Relaxed point defects in Cd2GeO4 (Pnma)

Each is one defect in a periodic cell, named by the atoms that it adds and removes. Nearby atoms may have rearranged, and its site needn't be the most stable one. Unless it was free, the lattice is the bulk crystal's, which may come from another functional.

O in place of one Ge atom (Cd32Ge15O65, charge -1, atomic moments summing to 0.9 μB), loosely relaxed in r2SCAN:
112
Lattice="0 -6.5961 -10.4409 0 6.5961 -10.4409 11.1793 -6.5961 0" pbc="T T T"
Cd 5.591 -3.302 -18.26
Cd 2.452 -1.63 -18.294
Cd 8.8 -4.95 -18.219
O 0.541 -1.67 -17.194
O 9.277 -6.889 -17.107
O 6.711 -4.951 -17.068
O 3.757 -3.062 -16.814
O 6.136 -1.638 -16.761
O 3.73 -0.274 -16.839
O 0.983 1.646 -16.665
Ge 4.501 -1.651 -16.007
Cd 11.161 -6.574 -15.67
Cd 3.15 -4.951 -15.717
Cd 0.009 -3.295 -15.661
Cd 11.162 -3.326 -15.67
Cd 8.062 -1.638 -15.588
Ge 6.726 -4.952 -15.315
O 5.082 -4.952 -14.561
O 7.466 -6.357 -14.496
O 7.466 -3.546 -14.496
O 10.146 -8.228 -14.45
O 4.516 -1.653 -14.253
O 1.862 -3.549 -14.233
O 10.639 -4.951 -14.067
O 1.863 0.228 -14.129
O 1.863 3.063 -14.13
Ge 1.103 -4.95 -13.417
Ge 1.109 1.646 -13.363
Cd 5.627 -6.623 -13.069
Cd 5.628 -3.281 -13.068
Cd 2.433 -1.662 -13.101
Cd 5.563 0.014 -13.06
Cd 8.734 -4.949 -12.959
Ge 10.085 -8.255 -12.688
Ge 10.086 -1.645 -12.689
O 9.226 -9.616 -11.955
O 9.225 -0.284 -11.956
O 9.363 -6.836 -11.873
O 6.67 -4.952 -11.856
O 9.365 -3.063 -11.872
O 0.525 -1.747 -11.884
O 0.525 5.043 -11.884
O 6.628 1.644 -11.836
O 1.139 -4.949 -11.673
O 3.741 -6.89 -11.647
O 3.743 -3.013 -11.647
O 3.743 -0.235 -11.594
O 1.089 1.646 -11.596
O 3.74 3.523 -11.594
O 6.131 -8.25 -11.542
O 6.133 -1.654 -11.541
Ge 4.496 -8.27 -10.796
Ge 4.499 -1.634 -10.795
Cd 3.213 -4.952 -10.713
Cd 3.132 1.643 -10.483
Cd 11.123 -13.109 -10.366
Cd 11.129 -9.979 -10.365
Cd 8.064 -8.276 -10.38
Cd 8.065 -1.628 -10.381
Cd 0.019 -0.014 -10.433
Cd 0.024 3.31 -10.433
Ge 6.704 -4.952 -10.098
Ge 6.672 1.644 -10.074
O 10.14 -11.543 -9.399
O 5.05 -4.953 -9.386
O 7.347 -10.105 -9.279
O 7.445 -6.358 -9.286
O 7.444 -3.546 -9.286
O 7.348 0.201 -9.28
O 5.023 1.643 -9.316
O 10.106 -8.214 -9.23
O 10.106 -1.686 -9.23
O 4.46 -8.228 -9.039
O 1.994 -6.108 -9.01
O 2.001 -3.793 -9.013
O 4.462 -1.676 -9.038
O 1.865 0.232 -8.963
O 1.868 3.057 -8.963
O 10.655 -4.949 -8.919
O 2.067 -4.952 -8.191
Ge 1.11 1.645 -8.167
Cd 2.452 -1.676 -7.854
Cd 5.574 -6.598 -7.849
Cd 8.725 -4.949 -7.769
Cd 5.572 -3.309 -7.848
Cd 5.594 -0.007 -7.819
Ge 10.071 -8.237 -7.477
Ge 10.071 -1.663 -7.477
O 0.541 -1.633 -6.753
O 9.276 -9.607 -6.666
O 9.337 -6.824 -6.655
O 6.653 -4.952 -6.652
O 9.337 -3.076 -6.653
O 3.729 -3.033 -6.398
O 3.757 -0.244 -6.373
O 1.094 1.646 -6.411
O 6.136 -1.671 -6.32
Ge 4.501 -1.655 -5.567
Cd 3.028 -4.952 -5.359
Cd 0.006 -0.007 -5.22
Cd 8.063 -1.67 -5.146
Ge 6.651 -4.952 -4.892
O 4.997 -4.952 -4.175
O 7.405 -6.348 -4.073
O 7.404 -3.555 -4.072
O 10.145 -8.268 -4.01
O 4.515 -1.655 -3.812
O 1.861 0.245 -3.792
O 10.636 -4.95 -3.709
Cd 2.432 -1.643 -2.661
Cd 5.56 -3.324 -2.619
Cd 8.702 -4.949 -2.523

O in place of one Ge atom (Cd32Ge15O65, charge +1, atomic moments summing to 2.5 μB), loosely relaxed in r2SCAN:
112
Lattice="0 -6.5961 -10.4409 0 6.5961 -10.4409 11.1793 -6.5961 0" pbc="T T T"
Cd 5.579 -3.295 -18.275
Cd 2.469 -1.744 -18.233
Cd 8.658 -4.945 -18.109
O 0.55 -1.63 -17.185
O 9.322 -6.845 -17.117
O 6.614 -4.949 -17.039
O 3.766 -3.069 -16.784
O 6.133 -1.642 -16.779
O 3.722 -0.275 -16.834
O 1.049 1.649 -16.584
Ge 4.509 -1.643 -15.997
Cd 3.143 -4.948 -15.688
Cd 11.127 -6.615 -15.623
Cd 11.124 -3.283 -15.623
Cd 8.044 -1.636 -15.616
Ge 6.671 -4.947 -15.282
O 10.083 -8.266 -14.463
O 7.446 -6.355 -14.502
O 5.05 -4.947 -14.496
O 7.448 -3.54 -14.503
O 1.848 -3.542 -14.215
O 4.532 -1.631 -14.244
O 1.848 0.245 -14.194
O 1.847 3.044 -14.196
O 10.625 -4.95 -14.097
Ge 1.093 -4.946 -13.413
Ge 1.098 1.645 -13.381
Cd 2.453 -1.634 -13.135
Cd 5.626 -6.634 -13.039
Cd 8.707 -4.946 -12.97
Cd 5.629 -3.259 -13.04
Cd 5.598 0.016 -13.041
Ge 10.054 -8.246 -12.707
Ge 10.055 -1.647 -12.708
O 0.524 -1.665 -11.96
O 0.525 4.962 -11.961
O 9.299 -9.647 -11.901
O 9.31 -6.849 -11.884
O 9.311 -3.044 -11.884
O 9.302 -0.245 -11.901
O 6.647 -4.947 -11.841
O 6.674 1.65 -11.837
O 3.712 -6.904 -11.628
O 1.115 -4.944 -11.645
O 3.715 -2.991 -11.629
O 3.733 -0.218 -11.608
O 1.077 1.648 -11.624
O 3.732 3.513 -11.611
O 6.117 -8.263 -11.498
O 6.119 -1.632 -11.499
Ge 4.466 -8.287 -10.783
Ge 4.469 -1.61 -10.781
Cd 3.283 -4.947 -10.747
Cd 11.159 -9.912 -10.5
Cd 11.167 -6.592 -10.451
Cd 3.129 1.648 -10.495
Cd 8.055 -8.254 -10.359
Cd 11.169 -3.302 -10.45
Cd 8.057 -1.642 -10.359
Ge 6.7 -4.947 -10.085
Ge 6.706 1.649 -10.082
O 5.044 -4.948 -9.362
O 7.451 -10.145 -9.255
O 10.151 -8.28 -9.253
O 7.44 -6.355 -9.275
O 7.44 -3.541 -9.273
O 10.152 -1.613 -9.256
O 7.45 0.249 -9.256
O 5.061 1.648 -9.335
O 10.325 -11.541 -9.219
O 4.425 -8.234 -9.025
O 1.943 -6.078 -9.033
O 1.948 -3.812 -9.037
O 4.427 -1.666 -9.023
O 1.846 0.243 -8.986
O 1.848 3.05 -8.988
O 10.633 -4.948 -8.936
O 1.581 -4.944 -8.358
Ge 1.087 1.647 -8.181
Cd 5.578 -6.599 -7.843
Cd 8.721 -4.946 -7.761
Cd 5.579 -3.301 -7.838
Cd 2.469 -1.561 -7.792
Cd 5.578 -0.008 -7.838
Ge 10.092 -8.261 -7.496
Ge 10.093 -1.63 -7.499
O 9.319 -9.642 -6.673
O 9.345 -6.852 -6.694
O 9.344 -3.038 -6.694
O 0.549 -1.668 -6.742
O 6.659 -4.95 -6.643
O 3.722 -3.024 -6.392
O 1.087 1.65 -6.424
O 6.133 -1.657 -6.338
O 3.764 -0.229 -6.345
Ge 4.509 -1.653 -5.558
Cd 3.138 -4.948 -5.285
Cd 11.174 -6.591 -5.235
Cd 11.172 -3.302 -5.235
Cd 8.043 -1.66 -5.175
Ge 6.689 -4.949 -4.886
O 7.441 -6.348 -4.071
O 5.051 -4.947 -4.133
O 7.441 -3.548 -4.073
O 10.085 -8.225 -4.023
O 4.53 -1.664 -3.804
O 1.847 0.244 -3.77
O 10.633 -4.947 -3.709
Cd 2.451 -1.669 -2.698
Cd 8.707 -4.947 -2.565
Cd 5.598 -3.312 -2.604
Cd 11.162 -6.576 -0.06

Cd in place of one O atom (Cd33Ge16O63, charge +2), loosely relaxed in r2SCAN:
112
Lattice="0 -6.5961 -10.4409 0 6.5961 -10.4409 11.1793 -6.5961 0" pbc="T T T"
Cd 5.465 -3.362 -18.274
Cd 2.38 -1.75 -18.321
Cd 8.699 -4.905 -18.216
O 0.507 -1.564 -17.189
O 9.295 -6.763 -17.094
O 6.646 -4.939 -17.062
O 3.834 -0.136 -16.859
O 1.109 1.707 -16.851
O 3.671 -2.957 -16.832
O 6.171 -1.847 -16.637
Ge 4.489 -1.579 -16.038
Cd 11.174 -9.857 -15.697
Cd 11.143 -6.531 -15.651
Cd 3.116 -4.907 -15.719
Cd 8.113 -1.753 -15.396
Ge 6.673 -4.962 -15.306
O 5.026 -4.911 -14.576
O 10.117 -8.233 -14.488
O 7.396 -6.362 -14.469
O 7.453 -3.609 -14.425
O 4.484 -1.59 -14.286
O 1.826 -3.526 -14.213
O 1.83 0.286 -14.219
O 1.82 3.079 -14.184
O 10.597 -4.914 -14.125
Ge 1.046 -4.932 -13.441
Ge 1.059 1.668 -13.386
Cd 5.581 -3.268 -13.071
Cd 2.45 -1.611 -13.141
Cd 5.576 0.031 -13.052
Cd 5.542 -6.568 -13.05
Cd 8.667 -4.973 -12.909
Ge 10.106 -8.257 -12.735
Ge 10.071 -1.652 -12.676
O 0.551 -1.659 -11.96
O 9.351 -9.668 -11.93
O 9.327 -6.874 -11.917
O 9.312 -3.051 -11.866
O 9.267 -0.253 -11.915
O 6.659 1.679 -11.854
O 0.519 4.991 -11.899
O 6.526 -4.938 -11.772
O 0.969 -4.954 -11.678
O 6.095 -8.238 -11.555
O 3.752 -3.037 -11.61
O 6.118 -1.622 -11.562
O 3.721 -0.253 -11.607
O 1.056 1.647 -11.632
O 3.7 3.559 -11.601
O 3.717 -6.81 -11.534
Ge 4.471 -8.257 -10.79
Ge 4.494 -1.63 -10.786
Cd 2.993 -4.859 -10.726
Cd 8.054 -8.311 -10.504
Cd 11.154 -6.612 -10.455
Cd 11.043 0.034 -10.456
Cd 3.118 1.634 -10.541
Cd 11.156 -9.887 -10.439
Cd 8 -1.682 -10.384
Cd 0.019 3.309 -10.441
Ge 6.683 1.656 -10.097
Ge 6.438 -5.027 -10.008
O 7.569 -6.317 -9.429
O 5.033 1.626 -9.359
O 7.399 -10.115 -9.267
O 10.07 -8.284 -9.255
O 7.229 -3.572 -9.268
O 7.454 0.261 -9.29
O 10.059 -1.647 -9.237
O 4.519 -8.188 -9.019
O 10.661 -4.952 -8.953
O 1.868 -3.516 -9.032
O 4.529 -1.691 -9.029
O 1.844 0.218 -9.013
O 1.874 3.016 -9.011
O 10.71 -11.61 -8.904
O 2.116 -6.254 -8.874
Cd 4.372 -5.974 -8.437
Ge 1.161 -4.905 -8.16
Ge 1.116 1.617 -8.196
Cd 8.777 -4.703 -7.899
Cd 2.46 -1.628 -7.896
Cd 5.602 -0.008 -7.834
Cd 5.622 -3.259 -7.728
Ge 10.055 -8.252 -7.501
Cd 7.009 -7.061 -7.525
Ge 10.04 -1.552 -7.48
O 9.166 -6.859 -6.796
O 6.716 -4.97 -6.652
O 9.296 -2.959 -6.67
O 0.498 -1.578 -6.741
O 9.323 -9.639 -6.646
O 3.736 -3.027 -6.385
O 3.712 -0.215 -6.388
O 1.068 1.673 -6.44
O 6.11 -1.615 -6.272
Ge 4.454 -1.602 -5.551
Cd 3.118 -4.891 -5.204
Cd 0.007 -3.281 -5.215
Cd 0.024 0.011 -5.233
Cd 8.039 -1.619 -5.119
Ge 6.706 -4.942 -4.879
O 7.428 -6.375 -4.099
O 5.067 -4.92 -4.137
O 7.458 -3.548 -4.069
O 10.154 -8.225 -3.995
O 10.604 -4.945 -3.78
O 4.462 -1.626 -3.797
O 1.845 0.264 -3.762
Cd 2.423 -1.629 -2.652
Cd 8.707 -4.954 -2.571
Cd 5.583 -3.275 -2.631

Cd in place of one O atom (Cd33Ge16O63, charge +4), relaxed in r2SCAN:
112
Lattice="0 -6.5961 -10.4409 0 6.5961 -10.4409 11.1793 -6.5961 0" pbc="T T T"
Cd 5.511 -3.32 -18.29
Cd 8.63 -4.938 -18.199
Cd 2.424 -2.026 -18.176
O 0.558 -1.587 -17.218
O 9.361 -6.729 -17.093
O 6.615 -4.937 -17.042
O 9.151 -3.009 -17.044
O 1.134 1.616 -16.811
O 3.779 -3.127 -16.748
O 6.127 -1.733 -16.683
O 3.537 -0.343 -16.682
Ge 4.475 -1.691 -15.953
Cd 3.085 -5.037 -15.682
Cd 0.023 -3.266 -15.683
Cd 0.047 0.002 -15.634
Cd 11.001 -3.356 -15.513
Ge 6.628 -5.02 -15.288
Cd 8.016 -1.794 -15.302
O 10.111 -8.241 -14.525
O 7.377 -6.408 -14.47
O 4.994 -4.989 -14.532
O 7.406 -3.653 -14.426
O 1.845 -3.562 -14.204
O 4.531 -1.64 -14.22
O 1.862 0.299 -14.176
O 1.719 3.097 -14.16
O 10.59 -5.014 -14.09
Ge 1.041 -4.944 -13.415
Ge 1.051 1.648 -13.34
Cd 2.451 -1.612 -13.132
Cd 5.614 0.029 -13.069
Cd 5.534 -6.635 -13.036
Cd 5.544 -3.33 -13.044
Cd 8.675 -4.962 -12.946
Ge 10.067 -8.239 -12.776
Ge 10.083 -1.597 -12.658
O 9.336 -9.658 -11.968
O 0.52 -1.606 -12.009
O 9.261 -6.882 -11.944
O 6.619 -4.972 -11.851
O 9.343 -3.02 -11.895
O 9.236 -0.199 -11.938
O 6.636 1.707 -11.863
O 0.507 5.105 -11.855
O 1.023 -4.97 -11.64
O 3.711 -2.955 -11.647
O 6.147 -1.641 -11.598
O 3.764 -0.192 -11.629
O 1.037 1.658 -11.592
O 3.632 3.575 -11.573
O 5.998 -8.231 -11.482
O 3.618 -6.809 -11.526
Ge 4.523 -1.587 -10.833
Ge 4.363 -8.229 -10.741
Cd 3.128 -4.829 -10.725
Cd 8 -8.339 -10.568
Cd 0.031 -3.255 -10.573
Cd 11.044 -6.585 -10.494
Cd 3.11 1.62 -10.535
Cd 10.904 -12.993 -10.434
Cd 8.022 -1.617 -10.416
Cd 0.059 3.373 -10.441
Ge 6.694 -4.954 -10.115
Ge 6.659 1.68 -10.105
O 7.572 -6.335 -9.407
O 5.027 -4.848 -9.426
O 7.372 -10.092 -9.261
O 9.994 -8.343 -9.344
O 7.434 -3.536 -9.316
O 7.468 0.298 -9.31
O 5.022 1.651 -9.348
O 10.119 -1.547 -9.248
O 4.605 -1.613 -9.079
O 4.33 -8.149 -8.96
O 10.628 -4.912 -9.009
O 2.092 -3.697 -9.048
O 1.696 0.085 -9
O 1.887 2.894 -8.994
O 10.7 -11.374 -8.851
Ge 1.048 1.528 -8.205
Cd 2.619 -1.616 -7.984
Cd 4.491 -6.119 -7.891
Cd 8.827 -4.626 -7.886
Ge 0.877 -4.159 -7.874
Cd 5.695 -3.194 -7.85
Cd 5.598 0.031 -7.817
Ge 10.036 -8.429 -7.605
Ge 10.085 -1.514 -7.489
Cd 7.299 -7.073 -7.446
O 0.534 -2.421 -7.169
O 9.525 -6.883 -6.858
O 6.641 -5.024 -6.706
O 9.333 -2.917 -6.668
O 3.771 -3.09 -6.426
O 3.692 -0.289 -6.393
O 1.004 1.581 -6.444
O 6.117 -1.625 -6.303
Ge 4.47 -1.672 -5.567
Cd 11.033 -6.526 -5.189
Cd 3.072 -4.835 -5.136
Cd 8.044 -1.612 -5.145
Ge 6.664 -4.927 -4.92
O 7.46 -6.348 -4.184
O 5.041 -4.965 -4.161
O 7.391 -3.531 -4.11
O 10.116 -8.197 -3.997
O 4.431 -1.678 -3.812
O 1.734 0.222 -3.795
O 10.585 -4.887 -3.721
Cd 2.385 -1.621 -2.653
Cd 8.651 -4.902 -2.604
Cd 5.5 -3.296 -2.603

Cd in place of one O atom (Cd33Ge16O63, charge +3, atomic moments summing to 0.7 μB), loosely relaxed in r2SCAN:
112
Lattice="0 -6.5961 -10.4409 0 6.5961 -10.4409 11.1793 -6.5961 0" pbc="T T T"
Cd 5.456 -3.376 -18.27
Cd 2.373 -1.763 -18.318
Cd 8.698 -4.896 -18.216
O 0.504 -1.555 -17.201
O 9.297 -6.746 -17.096
O 6.641 -4.949 -17.07
O 3.66 -2.971 -16.834
O 3.819 -0.154 -16.805
O 1.114 1.716 -16.848
O 6.159 -1.878 -16.621
Ge 4.479 -1.61 -16.016
Cd 11.149 -6.526 -15.655
Cd 3.103 -4.929 -15.721
Cd 0.013 -3.24 -15.688
Cd 8.113 -1.774 -15.382
Ge 6.665 -4.973 -15.317
O 5.018 -4.923 -14.583
O 10.115 -8.221 -14.489
O 7.388 -6.372 -14.477
O 7.444 -3.626 -14.427
O 4.473 -1.6 -14.266
O 1.833 -3.526 -14.207
O 1.826 0.285 -14.209
O 1.828 3.086 -14.176
O 10.614 -4.899 -14.144
Ge 1.042 -4.928 -13.441
Ge 1.065 1.676 -13.382
Cd 5.535 -6.594 -13.088
Cd 5.56 -3.263 -13.102
Cd 2.439 -1.609 -13.129
Cd 8.709 -4.976 -12.974
Cd 5.581 0.023 -13.046
Ge 10.101 -8.246 -12.737
Ge 10.073 -1.654 -12.683
O 0.544 -1.649 -11.956
O 9.354 -9.67 -11.945
O 9.314 -6.865 -11.915
O 9.306 -3.052 -11.873
O 9.261 -0.25 -11.936
O 6.658 1.677 -11.857
O 0.516 5 -11.895
O 6.562 -4.936 -11.828
O 0.96 -4.951 -11.676
O 6.107 -8.23 -11.566
O 3.773 -3.06 -11.596
O 6.127 -1.646 -11.56
O 3.726 -0.265 -11.6
O 1.055 1.657 -11.628
O 3.695 3.596 -11.577
O 3.772 -6.759 -11.5
Ge 4.496 -8.234 -10.779
Ge 4.503 -1.64 -10.783
Cd 2.961 -4.851 -10.721
Cd 8.061 -8.366 -10.525
Cd 11.152 -6.605 -10.459
Cd 11.018 0.047 -10.467
Cd 3.112 1.637 -10.545
Cd 11.153 -9.879 -10.443
Cd 8.017 -1.624 -10.409
Cd 0.013 3.316 -10.441
Ge 6.641 -4.993 -10.1
Ge 6.673 1.656 -10.099
O 7.526 -6.366 -9.419
O 5.023 1.627 -9.364
O 7.386 -10.117 -9.263
O 10.052 -8.275 -9.261
O 7.446 0.265 -9.288
O 7.26 -3.566 -9.247
O 10.045 -1.639 -9.24
O 4.558 -8.146 -9.005
O 10.642 -4.945 -8.951
O 1.874 -3.505 -9.034
O 4.541 -1.713 -9.025
O 1.833 0.227 -9.017
O 1.865 3.02 -9.015
O 10.719 -11.606 -8.906
O 2.153 -6.226 -8.858
Cd 4.347 -6.009 -8.343
Ge 1.162 -4.887 -8.154
Ge 1.105 1.624 -8.196
Cd 2.456 -1.612 -7.902
Cd 8.823 -4.718 -7.789
Cd 5.598 -0.011 -7.835
Cd 5.611 -3.257 -7.727
Ge 10.053 -8.251 -7.506
Cd 7.011 -7.087 -7.479
Ge 10.035 -1.534 -7.483
O 9.165 -6.848 -6.805
O 6.675 -4.986 -6.674
O 9.291 -2.934 -6.656
O 0.495 -1.571 -6.749
O 9.31 -9.625 -6.647
O 3.745 -3.055 -6.398
O 3.706 -0.237 -6.391
O 1.053 1.678 -6.441
O 6.109 -1.634 -6.283
Ge 4.454 -1.622 -5.557
Cd 3.105 -4.894 -5.179
Cd 0.023 -3.265 -5.22
Cd 0.015 0.016 -5.231
Cd 8.04 -1.62 -5.118
Ge 6.682 -4.949 -4.886
O 7.414 -6.385 -4.128
O 5.055 -4.929 -4.127
O 7.445 -3.557 -4.09
O 10.154 -8.226 -4.001
O 10.604 -4.937 -3.786
O 4.45 -1.651 -3.803
O 1.843 0.264 -3.752
Cd 8.701 -4.949 -2.592
Cd 5.572 -3.286 -2.625
Cd 2.419 -1.623 -2.644

Cd in place of one Ge atom (Cd33Ge15O64, charge -2), loosely relaxed in r2SCAN:
112
Lattice="0 -6.5961 -10.4409 0 6.5961 -10.4409 11.1793 -6.5961 0" pbc="T T T"
Cd 2.45 -1.608 -18.411
Cd 8.771 -4.947 -18.265
Cd 5.602 -3.295 -18.27
O 0.536 -1.646 -17.172
O 9.291 -6.86 -17.098
O 6.71 -4.946 -17.087
O 3.73 -3.046 -16.851
O 6.119 -1.642 -16.758
O 3.732 -0.23 -16.824
O 1.046 1.649 -16.44
Ge 4.467 -1.643 -16.029
Cd 3.139 -4.947 -15.757
Cd 0.005 -3.285 -15.679
Cd 11.159 -6.605 -15.585
Cd 11.159 -3.29 -15.584
Cd 8.042 -1.639 -15.608
Ge 6.726 -4.947 -15.333
O 5.074 -4.947 -14.61
O 10.081 -8.248 -14.452
O 7.461 -6.348 -14.506
O 7.46 -3.546 -14.505
O 1.862 -3.543 -14.263
O 4.504 -1.653 -14.273
O 1.884 0.226 -14.062
O 1.885 3.069 -14.063
O 10.636 -4.948 -14.007
Ge 1.101 -4.947 -13.453
Ge 1.115 1.648 -13.322
Cd 5.609 -6.594 -13.083
Cd 5.609 -3.302 -13.082
Cd 2.456 -1.695 -13.068
Cd 5.57 -0.009 -13.049
Cd 8.716 -4.947 -12.94
Ge 10.052 -8.247 -12.691
Ge 10.054 -1.649 -12.692
O 0.511 -1.654 -11.963
O 0.512 4.951 -11.963
O 9.273 -9.641 -11.916
O 9.306 -6.851 -11.865
O 9.306 -3.044 -11.865
O 9.276 -0.254 -11.918
O 6.639 1.647 -11.852
O 6.677 -4.948 -11.849
O 3.806 -6.817 -11.668
O 1.069 -4.948 -11.723
O 3.806 -3.078 -11.668
O 6.15 -8.239 -11.568
O 6.152 -1.657 -11.568
O 3.754 -0.267 -11.571
O 1.081 1.648 -11.559
O 3.752 3.565 -11.571
Ge 4.512 -8.208 -10.798
Ge 4.514 -1.687 -10.798
Cd 3.066 -4.947 -10.487
Cd 3.137 1.648 -10.495
Cd 8.046 -8.256 -10.368
Cd 0.019 -6.578 -10.411
Cd 0.015 -3.319 -10.413
Cd 8.047 -1.639 -10.37
Cd 0.02 -0.033 -10.422
Cd 0.021 3.329 -10.425
Ge 6.69 -4.947 -10.091
Ge 6.669 1.648 -10.094
O 5.051 -4.946 -9.353
O 7.395 -10.129 -9.294
O 1.964 -6.585 -9.311
O 7.443 -6.345 -9.275
O 7.444 -3.549 -9.275
O 1.964 -3.306 -9.315
O 7.393 0.232 -9.293
O 5.034 1.65 -9.328
O 10.425 -11.545 -9.173
O 10.063 -8.207 -9.222
O 10.064 -1.69 -9.223
O 4.598 -8.241 -9.047
O 4.599 -1.652 -9.048
O 1.865 0.254 -8.981
O 1.866 3.043 -8.983
O 10.642 -4.947 -8.924
Ge 1.104 1.649 -8.181
Cd 1.203 -4.944 -8.061
Cd 2.451 -1.69 -7.97
Cd 5.57 -6.579 -7.831
Cd 8.725 -4.946 -7.771
Cd 5.57 -3.313 -7.832
Cd 5.6 0 -7.827
Ge 10.073 -8.253 -7.47
Ge 10.074 -1.642 -7.471
O 9.291 -9.631 -6.656
O 9.324 -6.837 -6.66
O 9.323 -3.057 -6.659
O 0.536 -1.653 -6.731
O 6.668 -4.946 -6.62
O 3.731 -3.069 -6.385
O 3.73 -0.253 -6.408
O 1.079 1.649 -6.426
O 6.119 -1.656 -6.317
Ge 4.467 -1.657 -5.588
Cd 3.097 -4.948 -5.208
Cd 8.042 -1.66 -5.166
Cd 0.004 -0.012 -5.239
Ge 6.685 -4.947 -4.863
O 7.433 -6.35 -4.056
O 5.046 -4.947 -4.113
O 7.433 -3.545 -4.055
O 10.082 -8.244 -4.012
O 10.633 -4.947 -3.76
O 4.505 -1.648 -3.832
O 1.86 0.243 -3.821
Cd 5.57 -3.293 -2.606
Cd 2.457 -1.605 -2.628
Cd 8.733 -4.947 -2.529

Cd in place of one Ge atom (Cd33Ge15O64, charge -1, atomic moments summing to 0.9 μB), relaxed in r2SCAN:
112
Lattice="0 -6.5961 -10.4409 0 6.5961 -10.4409 11.1793 -6.5961 0" pbc="T T T"
Cd 2.451 -1.628 -18.397
Cd 8.763 -4.946 -18.259
Cd 5.599 -3.296 -18.27
O 0.542 -1.624 -17.178
O 9.303 -6.841 -17.109
O 6.699 -4.946 -17.086
O 3.727 -3.046 -16.85
O 6.113 -1.64 -16.758
O 3.719 -0.232 -16.831
O 1.049 1.651 -16.433
Ge 4.461 -1.642 -16.029
Cd 3.141 -4.946 -15.754
Cd 0.009 -3.283 -15.684
Cd 11.15 -6.606 -15.573
Cd 11.149 -3.287 -15.571
Cd 8.037 -1.643 -15.61
Ge 6.719 -4.947 -15.332
O 5.069 -4.948 -14.599
O 7.459 -6.348 -14.509
O 7.457 -3.546 -14.506
O 10.079 -8.256 -14.449
O 1.861 -3.54 -14.259
O 4.501 -1.65 -14.272
O 1.868 0.227 -14.068
O 1.873 3.067 -14.069
O 10.627 -4.948 -14.01
Ge 1.1 -4.946 -13.457
Ge 1.104 1.648 -13.32
Cd 5.61 -6.601 -13.084
Cd 5.607 -3.298 -13.082
Cd 2.457 -1.685 -13.081
Cd 5.576 -0.008 -13.052
Cd 8.705 -4.946 -12.942
Ge 10.057 -8.248 -12.691
Ge 10.058 -1.646 -12.691
O 0.516 -1.66 -11.952
O 0.519 4.956 -11.955
O 9.305 -9.654 -11.895
O 9.304 -6.858 -11.867
O 9.305 -3.036 -11.867
O 9.306 -0.24 -11.895
O 6.651 1.646 -11.854
O 6.665 -4.948 -11.847
O 3.796 -6.827 -11.651
O 1.076 -4.946 -11.721
O 6.149 -8.241 -11.563
O 3.791 -3.071 -11.647
O 6.149 -1.657 -11.563
O 3.75 -0.263 -11.579
O 1.075 1.648 -11.558
O 3.75 3.559 -11.578
Ge 4.514 -8.223 -10.796
Ge 4.513 -1.672 -10.798
Cd 3.102 -4.953 -10.549
Cd 3.134 1.649 -10.496
Cd 8.043 -8.25 -10.364
Cd 0.012 -6.58 -10.447
Cd 0.001 -3.317 -10.449
Cd 8.046 -1.645 -10.365
Cd 0.003 -0.023 -10.422
Cd 0.007 3.322 -10.425
Ge 6.681 -4.947 -10.089
Ge 6.675 1.647 -10.096
O 7.412 -10.135 -9.291
O 1.951 -6.562 -9.332
O 7.437 -6.344 -9.275
O 5.04 -4.946 -9.349
O 7.438 -3.549 -9.275
O 1.941 -3.335 -9.332
O 7.412 0.238 -9.29
O 5.04 1.648 -9.333
O 10.498 -11.539 -9.16
O 10.077 -8.236 -9.228
O 10.08 -1.659 -9.229
O 4.569 -8.236 -9.043
O 4.564 -1.659 -9.043
O 1.856 0.251 -8.984
O 1.858 3.046 -8.986
O 10.637 -4.946 -8.921
Ge 1.1 1.65 -8.181
Cd 1.263 -4.955 -8.017
Cd 2.45 -1.667 -7.95
Cd 5.577 -6.581 -7.825
Cd 8.723 -4.945 -7.766
Cd 5.579 -3.312 -7.826
Cd 5.598 -0.001 -7.827
Ge 10.074 -8.261 -7.473
Ge 10.078 -1.633 -7.475
O 9.3 -9.647 -6.664
O 9.327 -6.847 -6.665
O 9.328 -3.044 -6.665
O 0.539 -1.673 -6.737
O 6.673 -4.946 -6.619
O 3.717 -3.067 -6.394
O 3.728 -0.253 -6.407
O 1.079 1.65 -6.426
O 6.113 -1.658 -6.318
Ge 4.462 -1.658 -5.587
Cd 3.108 -4.948 -5.189
Cd 8.038 -1.656 -5.17
Cd 0.007 -0.012 -5.243
Ge 6.693 -4.947 -4.863
O 7.44 -6.351 -4.055
O 5.053 -4.947 -4.113
O 7.44 -3.544 -4.054
O 10.079 -8.234 -4.009
O 10.633 -4.946 -3.76
O 4.502 -1.653 -3.831
O 1.859 0.242 -3.817
Cd 5.576 -3.295 -2.608
Cd 2.459 -1.615 -2.64
Cd 8.732 -4.948 -2.543
